Relaxed structures from a DFT study of these cases:
- tetrakis(ethylmethylamido)hafnium adsorbed on bare amorphous Al2O3
- the reaction Hf(NEtMe)4 → Hf(NEtMe)3* + NEtMe* (Hf(NEtMe)4 = tetrakis(ethylmethylamido)hafnium) on bare amorphous Al2O3

They can include metastable forms and reference structures, such as a clean host or a free molecule. Learned potentials proposed many of the starting structures, and made any amorphous part.

A slab (Al36C12H38HfN4O57), relaxed in r2SCAN+rVV10 with the first 52 atoms held:
148
Lattice="10.3634 0 0 -0.0736 10.699 0 0 0 32.5" pbc="T T F"
H 0.559 4.656 6
H 9.607 0.713 6.198
H 5.632 10.403 6.731
O 0.467 5.129 6.828
O 9.748 10.666 6.761
H 9.216 6.821 7.071
O 5.081 10.394 7.52
H 5.85 3.325 7.611
H 1.074 0.032 7.696
O 8.667 6.339 7.703
O 9.895 2.857 7.856
O 7.309 9.059 7.923
O 7.394 1.112 8.008
O 5.21 2.731 8.013
O 2.407 3.369 8.13
Al 9.449 4.684 8.081
Al 1.776 5.05 8.104
O 2.843 6.349 8.106
Al 8.641 10.293 8.097
O 1.708 0.529 8.281
Al 1.059 2.227 8.485
Al 5.694 1.061 8.626
O 7.882 4.029 8.639
O 9.609 8.793 8.656
Al 8.473 2.212 8.85
Al 5.698 9.097 8.78
Al 8.071 7.672 8.858
O 3.776 9.044 9.201
Al 3.864 3.176 9.336
O 0.419 4.942 9.326
O 9.387 0.712 9.424
Al 3.141 7.388 9.432
O 4.031 1.361 9.509
O 6.329 7.542 9.528
Al 2.936 10.63 9.5
O 5.972 10.427 9.972
Al 6.879 4.149 10.114
O 0.801 2.328 10.245
O 5.134 4.168 10.174
Al 10.305 8.272 10.16
O 1.593 7.613 10.329
O 9.011 7.104 10.36
O 7.605 2.534 10.503
O 2.728 4.054 10.619
Al 0.226 0.58 10.739
O 4.096 6.629 10.674
Al 0.954 4.024 10.782
O 1.936 10.629 10.955
O 7.274 5.504 11.122
Al 5.875 6.843 11.183
O 9.971 9.604 11.252
Al 4.009 4.947 11.604
Al 5.928 10.132 11.684
Al 8.931 6.031 11.824
Al 8.127 1.904 12.025
O 10.114 4.562 12.022
Al 1.82 7.175 12.044
O 9.814 1.394 12.188
O 6.322 8.405 12.154
O 7.279 0.411 12.49
O 0.09 7.332 12.509
O 2.436 5.621 12.603
O 5.193 5.979 12.633
O 4.418 10.528 12.554
O 4.574 3.495 12.693
Al 2.547 10.36 12.657
O 2.568 8.518 12.896
Al 10.101 9.023 12.94
O 2.386 1.485 13.222
O 7.634 2.954 13.299
Al 0.633 1.373 13.5
O 0.798 10.315 13.545
O 8.489 5.767 13.589
Al 3.545 2.63 13.83
Al 6.002 3.258 13.769
Al 6.926 8.361 13.834
O 8.561 9.086 13.817
Al 9.742 4.471 13.874
Al 7.802 10.688 14.148
Al 4.863 0.037 14.33
Al 2.348 5.334 14.347
Al 5.105 6.073 14.336
O 0.073 2.797 14.358
O 5.039 1.803 14.499
O 6.298 9.876 14.605
Al 2.706 8.355 14.699
O 6.034 4.649 14.839
O 0.653 5.431 14.799
O 2.963 3.846 14.876
O 3.495 6.671 14.883
O 6.443 7.097 14.879
O 3.472 9.874 14.997
O 8.643 0.941 15.3
Al 7.576 5.652 15.251
O 1.141 8.123 15.361
Al 9.249 2.482 15.644
O 8.671 4.136 15.572
Al 0.192 6.809 15.828
O 8.874 6.576 16.201
H 1.396 3.388 16.464
H 1.406 1.697 16.934
H 6.733 3.218 17.054
H 5.249 4.132 17.064
C 1.064 2.697 17.238
H 2.273 5.064 17.208
H 5.335 6.58 17.153
H 7.317 8.13 17.226
N 9.949 2.712 17.408
N 6.995 5.301 17.361
C 6.234 4.06 17.539
Hf 9.117 4.939 17.6
N 0.591 6.28 17.674
H 7.583 1.226 17.803
H 2.663 6.681 17.788
H 10.014 0.676 17.916
C 1.975 5.836 17.916
C 6.159 6.406 17.863
H 1.069 8.314 17.954
C 6.87 7.719 18.129
H 9.729 7.93 18.134
H 1.572 2.931 18.18
C 9.64 1.611 18.357
C 0.371 7.582 18.383
H 6.15 8.442 18.521
H 6.09 3.811 18.598
C 8.175 1.447 18.694
H 5.667 6.084 18.793
H 2.122 5.44 18.926
H 7.657 7.588 18.878
H 7.775 2.338 19.18
H 10.217 1.771 19.275
H 8.054 0.604 19.378
H 0.479 4.06 19.604
N 8.86 4.793 19.64
C 0.536 7.561 19.893
H 6.845 5.13 19.98
H 1.537 7.247 20.192
C 10.034 4.263 20.315
H 0.383 8.572 20.278
H 10.168 6.905 20.358
C 7.742 4.912 20.555
H 9.806 3.316 20.829
H 7.571 3.94 21.052
H 0.09 4.948 21.062
H 7.984 6.975 21.188
C 7.893 5.983 21.634
H 8.766 5.812 22.266
H 7.015 5.984 22.283

A slab (Al36C12H38HfN4O57), relaxed in r2SCAN+rVV10 with the first 52 atoms held:
148
Lattice="10.3634 0 0 -0.0736 10.699 0 0 0 32.5" pbc="T T F"
H 0.559 4.656 6
H 9.607 0.713 6.198
H 5.632 10.403 6.731
O 0.467 5.129 6.828
O 9.748 10.666 6.761
H 9.216 6.821 7.071
O 5.081 10.394 7.52
H 5.85 3.325 7.611
H 1.074 0.032 7.696
O 8.667 6.339 7.703
O 9.895 2.857 7.856
O 7.309 9.059 7.923
O 7.394 1.112 8.008
O 5.21 2.731 8.013
O 2.407 3.369 8.13
Al 9.449 4.684 8.081
Al 1.776 5.05 8.104
O 2.843 6.349 8.106
Al 8.641 10.293 8.097
O 1.708 0.529 8.281
Al 1.059 2.227 8.485
Al 5.694 1.061 8.626
O 7.882 4.029 8.639
O 9.609 8.793 8.656
Al 8.473 2.212 8.85
Al 5.698 9.097 8.78
Al 8.071 7.672 8.858
O 3.776 9.044 9.201
Al 3.864 3.176 9.336
O 0.419 4.942 9.326
O 9.387 0.712 9.424
Al 3.141 7.388 9.432
O 4.031 1.361 9.509
O 6.329 7.542 9.528
Al 2.936 10.63 9.5
O 5.972 10.427 9.972
Al 6.879 4.149 10.114
O 0.801 2.328 10.245
O 5.134 4.168 10.174
Al 10.305 8.272 10.16
O 1.593 7.613 10.329
O 9.011 7.104 10.36
O 7.605 2.534 10.503
O 2.728 4.054 10.619
Al 0.226 0.58 10.739
O 4.096 6.629 10.674
Al 0.954 4.024 10.782
O 1.936 10.629 10.955
O 7.274 5.504 11.122
Al 5.875 6.843 11.183
O 9.971 9.604 11.252
Al 4.009 4.947 11.604
Al 5.953 10.152 11.694
Al 8.939 6.019 11.777
Al 8.157 1.93 12.025
O 10.009 4.493 11.962
Al 1.838 7.152 12.013
O 6.342 8.413 12.146
O 9.83 1.415 12.177
O 7.274 0.475 12.546
O 0.068 7.283 12.501
O 4.434 10.54 12.543
O 2.417 5.598 12.575
O 5.176 5.999 12.648
Al 2.573 10.389 12.644
O 4.654 3.496 12.676
O 2.554 8.537 12.796
Al 10.195 9.035 13.001
O 2.424 1.543 13.179
O 7.754 3.135 13.242
Al 0.677 1.419 13.472
O 0.839 10.388 13.517
O 8.58 5.933 13.612
Al 3.602 2.652 13.809
Al 6.064 3.283 13.78
Al 9.486 4.247 13.8
Al 6.907 8.323 13.839
O 8.572 9.064 13.829
Al 7.779 10.666 14.203
Al 4.835 0.015 14.33
Al 2.235 5.304 14.334
O -0.006 2.703 14.404
Al 5.017 6.073 14.358
O 5.084 1.791 14.478
O 0.516 5.266 14.576
Al 2.54 8.346 14.598
O 6.265 9.837 14.593
Al 9.998 6.788 14.683
O 3 3.876 14.832
O 3.361 6.695 14.848
O 0.81 8.079 14.797
O 5.993 4.656 14.865
O 6.371 7.09 14.905
O 3.366 9.86 14.899
O 8.464 0.996 15.378
Al 7.457 5.65 15.476
O 8.59 4.111 15.562
Al 9.224 2.47 15.758
O 8.919 6.603 16.058
H 1.55 3.24 16.418
H 1.39 1.558 16.932
H 6.588 3.399 17.143
H 7.499 8.292 17.133
C 1.167 2.599 17.21
H 5.197 4.457 17.268
N 10.069 2.784 17.419
N 7.076 5.449 17.394
H 5.479 6.836 17.396
H 1.448 8.192 17.41
H 2.345 4.806 17.502
Hf 9.413 5.104 17.526
H 2.855 6.482 17.459
H 10.081 8.013 17.561
C 6.212 4.287 17.651
N 0.785 6.223 17.714
H 7.67 1.391 17.875
C 2.152 5.785 17.938
C 6.388 6.623 17.983
C 0.664 7.657 17.972
H 1.713 2.802 18.137
C 7.205 7.896 18.103
H 10.091 0.855 18.247
C 9.693 1.845 18.511
H 6.608 8.65 18.621
H 6.126 4.061 18.719
H 8.112 7.727 18.688
C 8.208 1.727 18.767
H 2.434 5.732 19.001
H 6.023 6.353 18.983
H 7.791 2.672 19.108
H 10.206 2.152 19.428
C 0.761 8.056 19.443
H 8.034 0.98 19.544
H 0.68 9.142 19.543
H 0.79 4.293 19.596
N 9.138 4.952 19.567
H 7.105 5.113 19.948
H 1.713 7.755 19.885
H -0.044 7.599 20.021
C 0.012 4.653 20.275
C 8.035 5.042 20.503
H 0.438 5.52 20.796
H 8.111 7.167 20.94
H 10.211 3.862 21.023
H 7.978 4.108 21.091
C 8.108 6.217 21.477
H 7.243 6.206 22.144
H 9.004 6.175 22.099

A slab (Al36C12H38HfN4O57), relaxed in r2SCAN+rVV10 with the first 52 atoms held:
148
Lattice="10.3634 0 0 -0.0736 10.699 0 0 0 32.5" pbc="T T F"
H 0.559 4.656 6
H 9.607 0.713 6.198
H 5.632 10.403 6.731
O 0.467 5.129 6.828
O 9.748 10.666 6.761
H 9.216 6.821 7.071
O 5.081 10.394 7.52
H 5.85 3.325 7.611
H 1.074 0.032 7.696
O 8.667 6.339 7.703
O 9.895 2.857 7.856
O 7.309 9.059 7.923
O 7.394 1.112 8.008
O 5.21 2.731 8.013
O 2.407 3.369 8.13
Al 9.449 4.684 8.081
Al 1.776 5.05 8.104
O 2.843 6.349 8.106
Al 8.641 10.293 8.097
O 1.708 0.529 8.281
Al 1.059 2.227 8.485
Al 5.694 1.061 8.626
O 7.882 4.029 8.639
O 9.609 8.793 8.656
Al 8.473 2.212 8.85
Al 5.698 9.097 8.78
Al 8.071 7.672 8.858
O 3.776 9.044 9.201
Al 3.864 3.176 9.336
O 0.419 4.942 9.326
O 9.387 0.712 9.424
Al 3.141 7.388 9.432
O 4.031 1.361 9.509
O 6.329 7.542 9.528
Al 2.936 10.63 9.5
O 5.972 10.427 9.972
Al 6.879 4.149 10.114
O 0.801 2.328 10.245
O 5.134 4.168 10.174
Al 10.305 8.272 10.16
O 1.593 7.613 10.329
O 9.011 7.104 10.36
O 7.605 2.534 10.503
O 2.728 4.054 10.619
Al 0.226 0.58 10.739
O 4.096 6.629 10.674
Al 0.954 4.024 10.782
O 1.936 10.629 10.955
O 7.274 5.504 11.122
Al 5.875 6.843 11.183
O 9.971 9.604 11.252
Al 4.009 4.947 11.604
Al 5.909 10.096 11.679
Al 8.933 6.051 11.817
Al 8.111 1.827 11.985
O 10.139 4.628 12.013
Al 1.842 7.175 12.045
O 9.79 1.374 12.177
O 6.327 8.382 12.151
O 7.268 0.365 12.472
O 0.121 7.344 12.495
O 4.416 10.525 12.548
O 2.468 5.624 12.61
O 5.206 5.959 12.638
O 4.572 3.468 12.676
Al 2.539 10.366 12.665
O 2.576 8.525 12.901
Al 10.132 9.018 12.944
O 2.37 1.494 13.204
O 7.608 2.804 13.397
Al 0.623 1.398 13.504
O 0.796 10.337 13.537
O 8.508 5.865 13.573
Al 3.522 2.619 13.827
Al 5.937 3.251 13.796
Al 6.966 8.296 13.821
O 8.583 9.054 13.802
Al 9.866 4.687 13.91
Al 7.807 10.619 14.13
O 0.011 2.89 14.191
Al 4.882 0.019 14.323
Al 2.409 5.358 14.365
Al 5.145 6.061 14.351
O 5.029 1.789 14.494
O 6.307 9.829 14.586
Al 2.729 8.369 14.71
Al 8.741 2.631 14.85
O 0.741 5.571 14.812
O 2.979 3.848 14.867
O 6.051 4.621 14.855
O 3.537 6.691 14.886
O 6.464 7.079 14.9
O 3.483 9.892 14.994
O 8.644 0.978 15.199
Al 7.62 5.664 15.378
O 1.168 8.201 15.388
O 8.726 4.223 15.466
Al 0.266 6.875 15.92
O 8.9 6.791 16.189
H 4.938 6.076 17.02
H 7.993 8.953 17.109
H 5.595 3.856 17.225
H 0.349 4.289 17.202
H 2.042 4.765 17.218
H 7.299 3.406 17.288
N 6.943 5.484 17.336
H 6.048 7.388 17.364
H 8.212 0.623 17.689
C 6.561 4.107 17.678
C 1.081 4.91 17.726
N 0.665 6.332 17.72
C 5.794 6.366 17.651
H 1.182 9.064 17.688
H 2.644 7.027 17.893
C 7.803 9.253 18.145
Hf 8.772 6.382 18.225
H 6.713 9.397 18.235
H 9.574 10.502 18.295
C 1.695 7.105 18.445
C 8.493 10.586 18.412
C 1.346 8.566 18.647
H 8.859 3.048 18.706
H 6.496 3.95 18.758
H 1.18 4.543 18.752
N 8.208 8.155 19.034
C 5.327 6.334 19.105
H 2.169 9.075 19.153
H 4.788 5.415 19.341
H 4.654 7.171 19.298
H 0.446 8.677 19.256
H 8.351 0.263 19.414
H 1.874 6.626 19.418
N 9.034 4.92 19.634
C 9.073 3.476 19.685
H 6.17 6.417 19.795
H 10.068 3.115 19.988
H 8.345 3.054 20.39
C 7.929 8.473 20.423
H 6.921 8.9 20.527
H 9.828 6.614 20.583
H 0.388 5.147 20.835
C 9.718 5.529 20.764
H 8.637 9.2 20.841
H 7.965 7.58 21.047
C 9.022 5.321 22.107
H 7.982 5.65 22.061
H 9.024 4.264 22.377
H 9.53 5.871 22.902

A slab (Al36C12H38HfN4O57), relaxed in r2SCAN+rVV10 with the first 52 atoms held:
148
Lattice="10.3634 0 0 -0.0736 10.699 0 0 0 32.5" pbc="T T F"
H 0.559 4.656 6
H 9.607 0.713 6.198
H 5.632 10.403 6.731
O 0.467 5.129 6.828
O 9.748 10.666 6.761
H 9.216 6.821 7.071
O 5.081 10.394 7.52
H 5.85 3.325 7.611
H 1.074 0.032 7.696
O 8.667 6.339 7.703
O 9.895 2.857 7.856
O 7.309 9.059 7.923
O 7.394 1.112 8.008
O 5.21 2.731 8.013
O 2.407 3.369 8.13
Al 9.449 4.684 8.081
Al 1.776 5.05 8.104
O 2.843 6.349 8.106
Al 8.641 10.293 8.097
O 1.708 0.529 8.281
Al 1.059 2.227 8.485
Al 5.694 1.061 8.626
O 7.882 4.029 8.639
O 9.609 8.793 8.656
Al 8.473 2.212 8.85
Al 5.698 9.097 8.78
Al 8.071 7.672 8.858
O 3.776 9.044 9.201
Al 3.864 3.176 9.336
O 0.419 4.942 9.326
O 9.387 0.712 9.424
Al 3.141 7.388 9.432
O 4.031 1.361 9.509
O 6.329 7.542 9.528
Al 2.936 10.63 9.5
O 5.972 10.427 9.972
Al 6.879 4.149 10.114
O 0.801 2.328 10.245
O 5.134 4.168 10.174
Al 10.305 8.272 10.16
O 1.593 7.613 10.329
O 9.011 7.104 10.36
O 7.605 2.534 10.503
O 2.728 4.054 10.619
Al 0.226 0.58 10.739
O 4.096 6.629 10.674
Al 0.954 4.024 10.782
O 1.936 10.629 10.955
O 7.274 5.504 11.122
Al 5.875 6.843 11.183
O 9.971 9.604 11.252
Al 4.009 4.947 11.604
Al 5.868 10.118 11.68
Al 8.911 6.045 11.815
O 10.165 4.679 11.932
Al 8.108 1.848 11.999
Al 1.846 7.172 12.052
O 9.782 1.386 12.17
O 6.274 8.402 12.174
O 7.264 0.368 12.43
O 0.101 7.297 12.503
O 2.463 5.622 12.641
O 5.212 5.943 12.622
O 4.387 10.552 12.579
O 4.525 3.443 12.681
Al 2.478 10.392 12.69
O 2.557 8.529 12.916
Al 10.129 8.98 12.933
O 2.243 1.48 13.32
O 7.566 2.763 13.465
O 0.768 10.283 13.542
O 8.564 5.656 13.625
Al 0.43 1.333 13.663
Al 10.09 4.756 13.74
Al 3.454 2.601 13.841
Al 5.882 3.228 13.818
Al 6.922 8.363 13.847
O 8.57 9.022 13.762
Al 7.895 10.637 14.035
O -0.015 3.044 14.136
Al 5.184 6.074 14.334
Al 4.879 0.031 14.355
Al 2.469 5.378 14.416
O 4.977 1.793 14.525
O 6.376 9.937 14.613
Al 2.724 8.362 14.729
O 9.075 0.989 14.819
O 6.051 4.622 14.823
Al 8.765 2.72 14.87
O 2.995 3.85 14.895
O 0.794 5.575 14.85
O 3.591 6.71 14.886
O 6.527 7.069 14.858
O 3.531 9.846 15.045
Al 7.618 5.594 15.415
O 1.168 8.159 15.408
O 8.553 4.05 15.906
Al 0.277 6.842 16.014
O 8.936 6.591 16.272
H 0.79 2.199 16.52
H 0.343 0.511 16.87
H 1.53 4.312 17.028
H 5.226 6.749 17.011
H 6.62 3.334 17.181
H 5.096 4.211 17.15
C 0.48 1.502 17.306
H 8.72 1.941 17.278
N 6.844 5.427 17.322
H 2.764 5.554 17.305
C 6.096 4.193 17.603
C 1.819 5.136 17.678
N 0.77 6.18 17.733
C 6.043 6.593 17.733
H 6.674 7.483 17.652
H 1.506 9.039 17.682
H 1.306 1.436 18.015
C 9.557 1.986 17.984
Hf 8.976 5.196 17.957
H 10.187 8.749 18.082
C 0.847 8.629 18.445
N 9.632 3.324 18.541
H 5.981 4.018 18.678
H 2.023 4.731 18.673
H 9.294 1.271 18.782
C 1.195 7.178 18.758
H 8.586 7.809 18.827
H 2.284 7.116 18.855
H 4.575 5.806 19.136
C 5.396 6.526 19.113
H 0.939 9.235 19.349
H 4.981 7.505 19.366
H 1.108 2.922 19.538
C 0.103 3.312 19.737
H 0.784 6.882 19.731
N 8.597 5.953 19.826
C 8.502 7.403 19.84
H 6.112 6.243 19.882
H 0.225 4.32 20.139
H 7.539 7.749 20.24
H 9.294 7.872 20.44
H 10.027 2.689 20.531
H 7.965 3.383 20.455
H 6.528 4.297 20.901
C 7.568 4.105 21.169
C 8.377 5.396 21.157
H 9.336 5.231 21.672
H 7.844 6.14 21.766
H 7.584 3.656 22.164

A slab (Al36C12H38HfN4O57), relaxed in r2SCAN+rVV10 with the first 52 atoms held:
148
Lattice="10.3634 0 0 -0.0736 10.699 0 0 0 32.5" pbc="T T F"
H 0.559 4.656 6
H 9.607 0.713 6.198
H 5.632 10.403 6.731
O 0.467 5.129 6.828
O 9.748 10.666 6.761
H 9.216 6.821 7.071
O 5.081 10.394 7.52
H 5.85 3.325 7.611
H 1.074 0.032 7.696
O 8.667 6.339 7.703
O 9.895 2.857 7.856
O 7.309 9.059 7.923
O 7.394 1.112 8.008
O 5.21 2.731 8.013
O 2.407 3.369 8.13
Al 9.449 4.684 8.081
Al 1.776 5.05 8.104
O 2.843 6.349 8.106
Al 8.641 10.293 8.097
O 1.708 0.529 8.281
Al 1.059 2.227 8.485
Al 5.694 1.061 8.626
O 7.882 4.029 8.639
O 9.609 8.793 8.656
Al 8.473 2.212 8.85
Al 5.698 9.097 8.78
Al 8.071 7.672 8.858
O 3.776 9.044 9.201
Al 3.864 3.176 9.336
O 0.419 4.942 9.326
O 9.387 0.712 9.424
Al 3.141 7.388 9.432
O 4.031 1.361 9.509
O 6.329 7.542 9.528
Al 2.936 10.63 9.5
O 5.972 10.427 9.972
Al 6.879 4.149 10.114
O 0.801 2.328 10.245
O 5.134 4.168 10.174
Al 10.305 8.272 10.16
O 1.593 7.613 10.329
O 9.011 7.104 10.36
O 7.605 2.534 10.503
O 2.728 4.054 10.619
Al 0.226 0.58 10.739
O 4.096 6.629 10.674
Al 0.954 4.024 10.782
O 1.936 10.629 10.955
O 7.274 5.504 11.122
Al 5.875 6.843 11.183
O 9.971 9.604 11.252
Al 4.009 4.947 11.604
Al 5.87 10.119 11.68
Al 8.912 6.041 11.808
O 10.175 4.686 11.939
Al 8.104 1.846 11.998
Al 1.853 7.178 12.054
O 9.779 1.383 12.168
O 6.274 8.403 12.169
O 7.269 0.363 12.431
O 0.112 7.303 12.513
O 2.464 5.626 12.646
O 5.213 5.943 12.624
O 4.391 10.559 12.577
O 4.525 3.451 12.691
Al 2.484 10.394 12.693
O 2.565 8.532 12.923
Al 10.129 8.985 12.93
O 2.247 1.484 13.318
O 7.559 2.76 13.463
O 0.771 10.286 13.539
O 8.554 5.672 13.598
Al 0.437 1.337 13.653
Al 3.455 2.606 13.848
Al 5.883 3.238 13.831
Al 10.075 4.765 13.757
Al 6.923 8.364 13.838
O 8.572 9.02 13.763
Al 7.898 10.634 14.039
O -0.018 3.044 14.119
Al 5.172 6.077 14.335
Al 4.887 0.04 14.353
Al 2.465 5.382 14.419
O 4.978 1.8 14.532
O 6.378 9.935 14.61
Al 2.735 8.372 14.74
O 9.079 0.982 14.829
O 6.038 4.631 14.849
Al 8.768 2.709 14.86
O 2.991 3.855 14.902
O 0.796 5.566 14.887
O 3.586 6.713 14.893
O 6.515 7.073 14.85
O 3.536 9.86 15.039
Al 7.616 5.609 15.385
O 1.193 8.174 15.445
O 8.532 4.072 15.835
Al 0.266 6.871 16.004
O 8.936 6.573 16.191
H 0.78 3.329 16.613
H 10.312 1.771 16.769
H 5.195 6.673 16.987
H 7.214 8.236 16.99
H 5.239 4.143 17.162
H 2.552 4.671 17.173
C 0.375 2.616 17.334
N 6.891 5.48 17.391
H 6.789 3.367 17.451
C 6.18 4.235 17.716
C 5.999 6.599 17.736
H 1.235 2.197 17.882
Hf 9.028 5.13 17.891
N 0.522 6.528 17.878
C 6.667 7.954 17.887
H 7.774 1.355 18.02
H 2.546 7.08 18.025
H 9.476 8.138 17.99
H 9.275 0.422 18.096
H 5.908 8.715 18.082
N 9.789 3.238 18.233
C 2.457 4.939 18.227
H 0.801 8.621 18.213
C 1.874 6.315 18.445
C 0.063 7.839 18.431
C 8.604 1.062 18.671
H 1.846 4.179 18.713
H 3.457 4.901 18.661
H 5.467 6.366 18.669
H 7.365 7.951 18.727
H 5.955 4.178 18.79
C 9.312 2.297 19.236
H 8.191 0.46 19.484
H 1.829 6.515 19.522
H 10.295 7.773 19.514
H 10.155 1.955 19.864
H 8.62 2.828 19.89
N 8.671 5.48 19.894
H 6.706 6.195 20.002
H 0.28 4.857 20.177
C 7.55 5.988 20.651
C 9.844 5.326 20.758
H 10.216 6.32 21.064
H 7.804 6.924 21.178
H 7.204 5.279 21.414
H 9.204 3.532 21.824
C 9.638 4.509 22.035
H 0.239 4.352 22.522
H 8.993 5.023 22.747

A slab (Al36C12H38HfN4O57), relaxed in r2SCAN+rVV10 with the first 52 atoms held:
148
Lattice="10.3634 0 0 -0.0736 10.699 0 0 0 32.5" pbc="T T F"
H 0.559 4.656 6
H 9.607 0.713 6.198
H 5.632 10.403 6.731
O 0.467 5.129 6.828
O 9.748 10.666 6.761
H 9.216 6.821 7.071
O 5.081 10.394 7.52
H 5.85 3.325 7.611
H 1.074 0.032 7.696
O 8.667 6.339 7.703
O 9.895 2.857 7.856
O 7.309 9.059 7.923
O 7.394 1.112 8.008
O 5.21 2.731 8.013
O 2.407 3.369 8.13
Al 9.449 4.684 8.081
Al 1.776 5.05 8.104
O 2.843 6.349 8.106
Al 8.641 10.293 8.097
O 1.708 0.529 8.281
Al 1.059 2.227 8.485
Al 5.694 1.061 8.626
O 7.882 4.029 8.639
O 9.609 8.793 8.656
Al 8.473 2.212 8.85
Al 5.698 9.097 8.78
Al 8.071 7.672 8.858
O 3.776 9.044 9.201
Al 3.864 3.176 9.336
O 0.419 4.942 9.326
O 9.387 0.712 9.424
Al 3.141 7.388 9.432
O 4.031 1.361 9.509
O 6.329 7.542 9.528
Al 2.936 10.63 9.5
O 5.972 10.427 9.972
Al 6.879 4.149 10.114
O 0.801 2.328 10.245
O 5.134 4.168 10.174
Al 10.305 8.272 10.16
O 1.593 7.613 10.329
O 9.011 7.104 10.36
O 7.605 2.534 10.503
O 2.728 4.054 10.619
Al 0.226 0.58 10.739
O 4.096 6.629 10.674
Al 0.954 4.024 10.782
O 1.936 10.629 10.955
O 7.274 5.504 11.122
Al 5.875 6.843 11.183
O 9.971 9.604 11.252
Al 4.009 4.947 11.604
Al 5.908 10.091 11.678
Al 8.927 6.051 11.809
Al 8.109 1.822 11.981
O 10.14 4.638 12.007
Al 1.846 7.176 12.049
O 9.788 1.369 12.178
O 6.326 8.378 12.156
O 7.267 0.36 12.466
O 0.128 7.348 12.503
O 4.415 10.522 12.545
O 2.47 5.623 12.616
O 5.209 5.955 12.64
O 4.564 3.472 12.684
Al 2.538 10.36 12.676
O 2.571 8.518 12.925
Al 10.124 9.02 12.933
O 2.365 1.485 13.217
O 7.597 2.806 13.384
Al 0.613 1.389 13.514
O 0.79 10.325 13.548
O 8.503 5.884 13.556
Al 3.516 2.616 13.834
Al 5.933 3.259 13.8
Al 6.97 8.29 13.828
O 8.583 9.051 13.797
Al 9.869 4.705 13.899
Al 7.814 10.616 14.119
O 0.023 2.906 14.171
Al 4.887 0.022 14.319
Al 2.416 5.356 14.372
Al 5.147 6.059 14.353
O 5.031 1.792 14.495
O 6.312 9.834 14.586
Al 2.734 8.367 14.738
Al 8.748 2.643 14.815
O 0.748 5.574 14.822
O 2.977 3.844 14.877
O 6.057 4.624 14.873
O 3.544 6.686 14.895
O 6.456 7.081 14.91
O 3.482 9.901 14.986
O 8.694 0.985 15.147
O 8.729 4.238 15.418
Al 7.638 5.682 15.375
O 1.215 8.184 15.501
Al 0.257 6.861 15.934
O 8.89 6.832 16.124
H 9.242 9.224 16.726
H 6.187 3.62 16.973
H 4.934 5.88 17.138
H 7.867 10.231 17.141
H 0.16 4.368 17.221
H 1.86 4.759 17.302
H 5.925 7.334 17.328
N 7.017 5.506 17.404
H 10.092 0.699 17.504
H 8.673 3.219 17.489
C 8.719 9.683 17.57
C 5.801 6.304 17.666
C 6.711 4.109 17.804
C 0.902 4.902 17.823
N 0.545 6.351 17.795
H 2.567 6.967 17.987
C 7.89 3.259 18.245
Hf 8.697 6.692 18.222
C 9.666 10.674 18.241
H 1.371 8.22 18.32
H 7.551 2.236 18.426
C 1.589 7.159 18.448
N 8.213 8.64 18.461
H 5.984 4.133 18.626
H 5.551 6.31 18.736
H 0.171 10.157 18.655
H 6.373 9.605 18.799
H 9.255 0.525 19.05
H 1.214 3.211 19.1
H 8.339 3.63 19.167
C 0.992 4.275 19.205
C 7.203 9.155 19.366
H 1.674 6.945 19.517
H 0.051 4.374 19.748
H 1.788 4.718 19.805
H 6.796 8.353 19.982
H 7.593 9.931 20.039
N 8.353 6.06 20.159
H 10.019 7.328 20.235
H 6.774 4.714 20.381
C 9.423 6.7 20.922
C 7.515 5.231 20.987
H 10.129 5.945 21.307
H 8.096 4.468 21.532
H 6.967 5.811 21.742
H 8.289 8.364 21.744
C 8.983 7.594 22.079
H 9.853 8.083 22.521
H 8.5 7.012 22.865
